Relaxed structures from a DFT study of the reaction O-SiMe2(NMe2)* + H → O-SiMe(NMe2)* + CH4 (ligand's removal by a hydrogen atom; following O-H* + SiMe2(NMe2)2 → O-SiMe2(NMe2)* + HNMe2; the grafted Si is bonded to one O of the surface) on α-cristobalite SiO2(101) with 4.9 single silanols per nm²

They can include metastable forms and reference structures, such as a clean host or a free molecule. Learned potentials proposed many of the starting structures, and made any amorphous part.

A slab (C4H28NO64Si33, net moment 1 μB), relaxed in r2SCAN+rVV10 with the first 40 atoms held:
130
Lattice="12.8567 0 0 -2.0524 12.6918 0 0 0 25" pbc="T T F"
H 7.08 2.814 6
H 3.353 5.987 6
H -0.375 9.16 6
H 8.755 12.333 6
H 1.73 0.184 6.474
H 10.859 3.357 6.474
H 7.132 6.53 6.474
H 3.405 9.703 6.474
O 5.86 1.102 7.332
O 2.133 4.275 7.332
O 11.262 7.448 7.332
O 7.535 10.621 7.332
Si 6.589 2.542 7.355
Si 2.862 5.715 7.355
Si -0.866 8.888 7.355
Si 8.264 12.061 7.355
Si 2.254 0.295 7.843
O 9.267 0.518 7.774
Si 11.383 3.467 7.843
O 5.539 3.691 7.774
Si 7.656 6.64 7.843
O 1.812 6.864 7.774
Si 3.929 9.813 7.843
O 10.941 10.037 7.774
O 0 2.816 7.898
O 9.129 5.989 7.898
O 5.402 9.162 7.898
O 1.675 12.335 7.898
Si 5.232 0.017 8.345
O 2.383 1.84 8.29
Si 1.505 3.19 8.345
O 11.512 5.013 8.29
Si 10.634 6.363 8.345
O 7.785 8.186 8.29
Si 6.907 9.536 8.345
O 4.058 11.358 8.29
O 7.806 2.577 8.414
O 4.078 5.75 8.414
O 0.351 8.923 8.414
O 9.481 12.096 8.414
Si 9.107 1.721 8.848
Si 10.776 11.238 8.85
O 10.408 2.678 8.863
Si 5.377 4.888 8.854
O 6.678 5.846 8.865
Si 1.651 8.069 8.862
O 2.957 9.018 8.862
O -0.775 12.189 8.865
O 5.285 0.652 9.822
O 1.531 3.826 9.827
O 10.66 7.004 9.824
O 6.906 10.161 9.833
O 8.929 1.15 10.347
O 5.182 4.286 10.342
O 10.529 10.672 10.341
O 1.466 7.553 10.386
Si 4.59 0.378 11.246
O 0.062 2.165 11.236
O 9.158 5.365 11.221
O 1.766 11.648 11.187
Si 0.864 3.573 11.268
Si 9.973 6.765 11.257
O 5.475 8.524 11.314
Si 6.257 9.942 11.292
O 3.552 1.582 11.541
O -0.139 4.792 11.608
O 8.97 7.982 11.592
O 5.257 11.164 11.625
Si 9.396 1.389 11.877
Si 5.637 4.491 11.884
Si 1.91 7.751 11.936
Si 11.045 10.866 11.862
O -0.34 10.24 12.011
O 7.121 3.91 12.144
O 10.855 0.763 12.156
O 9.525 2.958 12.236
O 5.724 6.059 12.24
O 3.377 7.134 12.192
O -1.683 12.429 12.256
O 5.725 0.41 12.401
Si 12.408 1.122 12.375
O 2.02 3.557 12.402
Si 8.663 4.317 12.361
O 11.124 6.753 12.394
Si 4.938 7.457 12.419
O 2.004 9.301 12.393
O 7.438 9.975 12.396
Si 1.171 10.692 12.367
Si 3.338 2.668 12.723
Si -0.398 5.912 12.75
Si 8.745 9.096 12.749
O 8.321 0.646 12.824
O 4.602 3.674 12.829
O 10.024 10.082 12.846
Si 5.032 12.295 12.76
O 0.85 6.933 12.853
O 1.241 11.536 13.742
O -0.207 1.805 13.84
O 8.893 5.003 13.826
O 5.18 8.041 13.914
H 3.147 0.889 14.038
O 3.038 1.855 14.107
H 9.804 4.978 14.149
H 0.705 1.768 14.162
O -0.74 5.178 14.166
H 6.096 8.215 14.169
O 8.4 8.358 14.161
O 4.87 11.587 14.194
H -0.394 4.288 14.292
H 8.706 7.45 14.27
H 1.913 11.344 14.501
H 3.544 9.269 15.062
H 5.332 1.421 15.336
H 1.841 9.202 15.542
H 7.058 1.537 15.675
Si 4.321 11.889 15.708
C 2.823 9.61 15.805
N 2.758 11.079 15.82
C 6.137 1.018 15.955
H 5.715 10.091 16.653
H 0.842 11.119 16.672
H 3.108 9.207 16.784
C 1.829 11.554 16.849
H 6.498 11.661 16.83
H 1.734 12.639 16.803
C 5.538 11.143 16.891
H 5.924 1.272 16.996
H 5.19 11.203 17.925
H 2.148 11.269 17.86
H 7.769 10.168 19.144

A slab (C3H24NO64Si33, net moment 1 μB), relaxed in r2SCAN+rVV10 with the first 40 atoms held:
125
Lattice="12.8567 0 0 -2.0524 12.6918 0 0 0 25" pbc="T T F"
H 7.08 2.814 6
H 3.353 5.987 6
H -0.375 9.16 6
H 8.755 12.333 6
H 1.73 0.184 6.474
H 10.859 3.357 6.474
H 7.132 6.53 6.474
H 3.405 9.703 6.474
O 5.86 1.102 7.332
O 2.133 4.275 7.332
O 11.262 7.448 7.332
O 7.535 10.621 7.332
Si 6.589 2.542 7.355
Si 2.862 5.715 7.355
Si -0.866 8.888 7.355
Si 8.264 12.061 7.355
Si 2.254 0.295 7.843
O 9.267 0.518 7.774
Si 11.383 3.467 7.843
O 5.539 3.691 7.774
Si 7.656 6.64 7.843
O 1.812 6.864 7.774
Si 3.929 9.813 7.843
O 10.941 10.037 7.774
O 0 2.816 7.898
O 9.129 5.989 7.898
O 5.402 9.162 7.898
O 1.675 12.335 7.898
Si 5.232 0.017 8.345
O 2.383 1.84 8.29
Si 1.505 3.19 8.345
O 11.512 5.013 8.29
Si 10.634 6.363 8.345
O 7.785 8.186 8.29
Si 6.907 9.536 8.345
O 4.058 11.358 8.29
O 7.806 2.577 8.414
O 4.078 5.75 8.414
O 0.351 8.923 8.414
O 9.481 12.096 8.414
Si 9.107 1.721 8.847
Si 10.774 11.238 8.849
O 10.407 2.679 8.862
Si 5.376 4.887 8.851
O 6.677 5.846 8.865
Si 1.653 8.069 8.864
O 2.956 9.02 8.861
O -0.775 12.188 8.866
O 5.284 0.645 9.827
O 1.529 3.832 9.823
O 10.663 7.007 9.822
O 6.9 10.167 9.832
O 8.934 1.149 10.346
O 5.181 4.264 10.33
O 10.512 10.672 10.338
O 1.487 7.551 10.391
O 0.068 2.168 11.235
O 9.154 5.373 11.216
O 1.753 11.657 11.198
Si 4.588 0.38 11.254
Si 0.862 3.581 11.265
Si 9.973 6.769 11.254
O 5.456 8.539 11.307
Si 6.249 9.951 11.29
O 3.558 1.592 11.547
O -0.147 4.796 11.603
O 8.971 7.989 11.585
O 5.254 11.173 11.641
Si 9.402 1.397 11.875
Si 5.641 4.484 11.868
Si 1.917 7.758 11.947
Si 11.034 10.867 11.857
O -0.354 10.231 11.989
O 7.125 3.906 12.134
O 10.86 0.77 12.159
O 9.534 2.968 12.223
O 5.73 6.058 12.185
O 3.386 7.159 12.237
O -1.684 12.429 12.248
O 5.718 0.403 12.416
Si 12.414 1.126 12.375
O 2.023 3.578 12.392
Si 8.664 4.32 12.354
O 11.122 6.759 12.393
Si 4.959 7.455 12.412
O 1.989 9.311 12.394
O 7.43 9.974 12.395
Si 1.147 10.695 12.367
Si 3.335 2.684 12.722
Si -0.399 5.915 12.747
Si 8.74 9.099 12.742
O 8.321 0.664 12.821
O 4.604 3.687 12.826
O 10.016 10.086 12.847
Si 5.039 12.313 12.775
O 0.852 6.931 12.851
O 1.181 11.538 13.743
O -0.191 1.807 13.837
O 8.891 5.006 13.819
O 5.305 7.998 13.906
H 3.154 0.924 14.06
H 0.725 1.778 14.149
O 3.011 1.885 14.106
H 6.247 8.046 14.129
O 8.384 8.35 14.15
H 9.798 4.963 14.152
O -0.744 5.18 14.162
O 4.914 11.658 14.24
H -0.392 4.293 14.293
H 8.758 7.472 14.286
H 1.829 11.35 14.515
Si 4.209 10.489 15.154
H 5.446 0.549 15.642
N 2.759 11.241 15.827
H 6.373 9.697 16.021
H 1.951 9.359 16.298
C 2.831 12.615 16.335
H 3.876 0.338 16.428
C 5.428 9.998 16.475
C 1.97 10.373 16.703
H 0.94 10.736 16.758
H 5.056 9.164 17.071
H 5.625 10.845 17.14
H 3.31 12.661 17.321
H 2.378 10.337 17.721

A slab (C3H24NO64Si33, net moment 1 μB), relaxed in r2SCAN+rVV10 with the first 40 atoms held:
125
Lattice="12.8567 0 0 -2.0524 12.6918 0 0 0 25" pbc="T T F"
H 7.08 2.814 6
H 3.353 5.987 6
H -0.375 9.16 6
H 8.755 12.333 6
H 1.73 0.184 6.474
H 10.859 3.357 6.474
H 7.132 6.53 6.474
H 3.405 9.703 6.474
O 5.86 1.102 7.332
O 2.133 4.275 7.332
O 11.262 7.448 7.332
O 7.535 10.621 7.332
Si 6.589 2.542 7.355
Si 2.862 5.715 7.355
Si -0.866 8.888 7.355
Si 8.264 12.061 7.355
Si 2.254 0.295 7.843
O 9.267 0.518 7.774
Si 11.383 3.467 7.843
O 5.539 3.691 7.774
Si 7.656 6.64 7.843
O 1.812 6.864 7.774
Si 3.929 9.813 7.843
O 10.941 10.037 7.774
O 0 2.816 7.898
O 9.129 5.989 7.898
O 5.402 9.162 7.898
O 1.675 12.335 7.898
Si 5.232 0.017 8.345
O 2.383 1.84 8.29
Si 1.505 3.19 8.345
O 11.512 5.013 8.29
Si 10.634 6.363 8.345
O 7.785 8.186 8.29
Si 6.907 9.536 8.345
O 4.058 11.358 8.29
O 7.806 2.577 8.414
O 4.078 5.75 8.414
O 0.351 8.923 8.414
O 9.481 12.096 8.414
Si 9.099 1.716 8.856
O 10.407 2.667 8.866
Si 5.38 4.896 8.858
O 6.681 5.852 8.864
Si 1.654 8.069 8.862
O 2.959 9.021 8.861
Si 10.769 11.236 8.855
O -0.775 12.182 8.865
O 5.284 0.622 9.843
O 1.467 3.788 9.844
O 10.687 7.008 9.816
O 7.005 10.193 9.8
O 8.832 1.156 10.347
O 10.483 10.667 10.34
O 5.199 4.4 10.39
O 1.528 7.547 10.394
O 9.31 5.268 11.222
O 5.475 8.547 11.181
Si 6.277 9.966 11.194
O 1.624 11.774 11.231
Si 4.595 0.415 11.287
Si 0.882 3.593 11.341
Si 10.028 6.719 11.251
O 5.239 11.155 11.444
O 0.11 2.174 11.454
O 8.936 7.89 11.535
O 3.706 1.712 11.613
O -0.106 4.832 11.682
Si 9.351 1.295 11.876
Si 5.686 4.59 11.924
Si 1.903 7.829 11.948
Si 10.987 10.835 11.87
O 10.822 0.656 11.97
O -0.399 10.194 11.976
O 7.171 4.027 12.145
O 9.459 2.845 12.322
O 5.766 6.176 12.343
O 3.405 7.291 12.316
Si 4.966 7.553 12.332
O 1.989 9.394 12.324
O -1.747 12.377 12.318
O 2.124 3.672 12.37
Si 8.741 4.284 12.391
O 11.161 6.811 12.392
O 7.405 9.938 12.351
Si 1.077 10.733 12.354
O 5.719 0.273 12.455
Si 12.314 1.068 12.459
Si 8.703 9.018 12.663
Si 5.024 12.143 12.712
O 8.323 0.471 12.836
Si 3.412 2.791 12.788
Si -0.37 5.966 12.815
O 9.977 9.98 12.833
O 4.671 3.816 12.9
O 0.878 7.005 12.876
O 8.983 5.026 13.825
O 5.499 8.369 13.793
O 1.154 11.403 13.82
H 6.501 8.221 13.931
H 0.994 12.349 13.944
O 12.201 1.58 13.978
O 8.176 8.215 14.016
O 4.896 11.156 14
O 3.162 1.938 14.145
H 9.882 4.965 14.189
H 8.549 7.332 14.17
O -0.751 5.336 14.257
H 0.042 2.12 14.407
H -0.136 4.684 14.661
H 2.541 2.341 14.792
Si 5.009 9.768 14.827
H 3.833 7.169 15.237
H 2.149 7.67 15.371
N 3.527 9.257 15.42
H 7.333 10.293 15.509
C 3.164 7.878 15.722
H 1.649 10.068 15.906
H 2.953 11.239 15.87
C 6.428 9.912 15.984
C 2.701 10.217 16.152
H 6.662 8.968 16.479
H 3.195 7.689 16.801
H 6.136 10.628 16.757
H 2.834 10.099 17.234

A slab (C3H24NO64Si33, net moment 1 μB), relaxed in r2SCAN+rVV10 with the first 40 atoms held:
125
Lattice="12.8567 0 0 -2.0524 12.6918 0 0 0 25" pbc="T T F"
H 7.08 2.814 6
H 3.353 5.987 6
H -0.375 9.16 6
H 8.755 12.333 6
H 1.73 0.184 6.474
H 10.859 3.357 6.474
H 7.132 6.53 6.474
H 3.405 9.703 6.474
O 5.86 1.102 7.332
O 2.133 4.275 7.332
O 11.262 7.448 7.332
O 7.535 10.621 7.332
Si 6.589 2.542 7.355
Si 2.862 5.715 7.355
Si -0.866 8.888 7.355
Si 8.264 12.061 7.355
Si 2.254 0.295 7.843
O 9.267 0.518 7.774
Si 11.383 3.467 7.843
O 5.539 3.691 7.774
Si 7.656 6.64 7.843
O 1.812 6.864 7.774
Si 3.929 9.813 7.843
O 10.941 10.037 7.774
O 0 2.816 7.898
O 9.129 5.989 7.898
O 5.402 9.162 7.898
O 1.675 12.335 7.898
Si 5.232 0.017 8.345
O 2.383 1.84 8.29
Si 1.505 3.19 8.345
O 11.512 5.013 8.29
Si 10.634 6.363 8.345
O 7.785 8.186 8.29
Si 6.907 9.536 8.345
O 4.058 11.358 8.29
O 7.806 2.577 8.414
O 4.078 5.75 8.414
O 0.351 8.923 8.414
O 9.481 12.096 8.414
Si 9.099 1.716 8.856
O 10.407 2.667 8.866
Si 5.38 4.896 8.858
O 6.681 5.852 8.864
Si 1.654 8.069 8.862
O 2.959 9.021 8.861
Si 10.77 11.236 8.855
O -0.775 12.182 8.865
O 5.283 0.623 9.843
O 1.469 3.788 9.844
O 10.687 7.009 9.816
O 7.005 10.193 9.8
O 8.83 1.157 10.346
O 10.483 10.668 10.341
O 5.198 4.4 10.39
O 1.528 7.547 10.395
O 9.311 5.266 11.221
O 5.476 8.546 11.181
Si 6.278 9.966 11.193
O 1.623 11.775 11.231
Si 4.595 0.416 11.287
Si 0.884 3.593 11.341
Si 10.028 6.718 11.25
O 5.24 11.155 11.444
O 0.112 2.174 11.456
O 8.935 7.888 11.536
O 3.706 1.713 11.615
O -0.104 4.832 11.678
Si 9.352 1.295 11.875
Si 5.686 4.591 11.925
Si 1.903 7.828 11.95
Si 10.987 10.835 11.87
O 10.823 0.657 11.966
O -0.398 10.194 11.977
O 7.171 4.027 12.142
O 9.46 2.845 12.322
O 5.765 6.176 12.344
O 3.406 7.293 12.317
Si 4.966 7.554 12.333
O 1.989 9.394 12.325
O -1.747 12.376 12.321
O 2.126 3.674 12.371
Si 8.741 4.283 12.389
O 11.16 6.809 12.392
O 7.406 9.939 12.35
Si 1.078 10.734 12.355
O 5.72 0.273 12.454
Si 12.314 1.068 12.459
Si 8.703 9.018 12.663
Si 5.025 12.143 12.711
O 8.324 0.471 12.835
Si 3.413 2.792 12.79
Si -0.37 5.965 12.812
O 9.978 9.98 12.833
O 4.672 3.816 12.901
O 0.878 7.003 12.876
O 8.979 5.026 13.823
O 5.501 8.372 13.793
O 1.155 11.404 13.82
H 6.502 8.222 13.931
H 0.992 12.35 13.944
O 12.198 1.578 13.979
O 8.176 8.216 14.017
O 4.899 11.159 14
O 3.16 1.942 14.147
H 9.876 4.963 14.192
H 8.549 7.333 14.171
O -0.755 5.331 14.253
H 0.031 2.131 14.404
H -0.147 4.67 14.651
H 2.546 2.353 14.797
Si 5.013 9.77 14.827
H 3.843 7.173 15.24
H 2.157 7.671 15.373
N 3.532 9.261 15.421
H 7.337 10.295 15.509
C 3.172 7.881 15.724
H 1.653 10.07 15.907
H 2.955 11.242 15.869
C 6.433 9.914 15.984
C 2.705 10.22 16.152
H 6.667 8.97 16.479
H 3.203 7.692 16.803
H 6.14 10.63 16.757
H 2.837 10.102 17.235

A slab (C3H24NO64Si33, net moment 1 μB), relaxed in r2SCAN+rVV10 with the first 40 atoms held:
125
Lattice="12.8567 0 0 -2.0524 12.6918 0 0 0 25" pbc="T T F"
H 7.08 2.814 6
H 3.353 5.987 6
H -0.375 9.16 6
H 8.755 12.333 6
H 1.73 0.184 6.474
H 10.859 3.357 6.474
H 7.132 6.53 6.474
H 3.405 9.703 6.474
O 5.86 1.102 7.332
O 2.133 4.275 7.332
O 11.262 7.448 7.332
O 7.535 10.621 7.332
Si 6.589 2.542 7.355
Si 2.862 5.715 7.355
Si -0.866 8.888 7.355
Si 8.264 12.061 7.355
Si 2.254 0.295 7.843
O 9.267 0.518 7.774
Si 11.383 3.467 7.843
O 5.539 3.691 7.774
Si 7.656 6.64 7.843
O 1.812 6.864 7.774
Si 3.929 9.813 7.843
O 10.941 10.037 7.774
O 0 2.816 7.898
O 9.129 5.989 7.898
O 5.402 9.162 7.898
O 1.675 12.335 7.898
Si 5.232 0.017 8.345
O 2.383 1.84 8.29
Si 1.505 3.19 8.345
O 11.512 5.013 8.29
Si 10.634 6.363 8.345
O 7.785 8.186 8.29
Si 6.907 9.536 8.345
O 4.058 11.358 8.29
O 7.806 2.577 8.414
O 4.078 5.75 8.414
O 0.351 8.923 8.414
O 9.481 12.096 8.414
Si 9.107 1.721 8.848
Si 10.776 11.238 8.85
O 10.408 2.677 8.863
Si 5.377 4.888 8.854
O 6.678 5.846 8.865
Si 1.651 8.069 8.861
O 2.957 9.018 8.863
O -0.774 12.189 8.865
O 5.286 0.65 9.823
O 1.533 3.829 9.825
O 10.662 7.004 9.823
O 6.904 10.161 9.833
O 8.927 1.15 10.347
O 5.182 4.286 10.343
O 10.531 10.674 10.342
O 1.462 7.552 10.385
O 0.075 2.158 11.231
O 9.165 5.361 11.22
O 1.781 11.642 11.198
Si 4.599 0.375 11.25
Si 0.867 3.571 11.266
Si 9.977 6.762 11.257
O 5.485 8.517 11.317
Si 6.265 9.936 11.296
O 3.555 1.574 11.548
O -0.141 4.784 11.608
O 8.975 7.979 11.593
O 5.262 11.154 11.64
Si 9.403 1.386 11.875
Si 5.643 4.487 11.884
Si 1.913 7.741 11.934
Si 11.05 10.864 11.863
O -0.333 10.239 12.007
O 10.864 0.76 12.144
O 7.127 3.904 12.138
O 9.531 2.955 12.236
O 5.731 6.053 12.245
O 3.382 7.123 12.174
O -1.675 12.426 12.262
O 5.737 0.412 12.401
Si 12.415 1.12 12.372
O 2.027 3.561 12.395
Si 8.668 4.313 12.359
O 11.13 6.751 12.392
Si 4.941 7.45 12.418
O 2.009 9.29 12.399
O 7.449 9.972 12.396
Si 1.178 10.68 12.368
Si 3.34 2.668 12.722
O 8.333 0.64 12.826
O 4.609 3.668 12.829
Si -0.396 5.905 12.751
Si 8.754 9.09 12.753
O 10.033 10.077 12.846
Si 5.043 12.294 12.766
O 0.857 6.92 12.852
O 1.238 11.524 13.748
O -0.208 1.811 13.833
O 8.893 4.999 13.824
O 5.159 8.035 13.914
H 3.134 0.896 14.044
O 3.029 1.862 14.108
H 0.7 1.772 14.165
H 9.801 4.969 14.155
O -0.741 5.172 14.166
H 6.065 8.217 14.193
O 8.413 8.354 14.164
O 4.862 11.599 14.209
H -0.4 4.28 14.292
H 8.713 7.444 14.273
H 1.903 11.345 14.493
H 3.571 9.308 15.057
H 5.257 1.437 15.259
H 1.871 9.221 15.549
H 6.989 1.618 15.566
Si 4.311 11.953 15.716
C 2.854 9.623 15.814
C 6.085 1.097 15.888
N 2.782 11.092 15.87
H 0.858 11.128 16.699
H 3.15 9.199 16.779
H 5.882 1.391 16.918
C 1.849 11.541 16.907
H 1.771 12.628 16.903
H 2.152 11.21 17.907
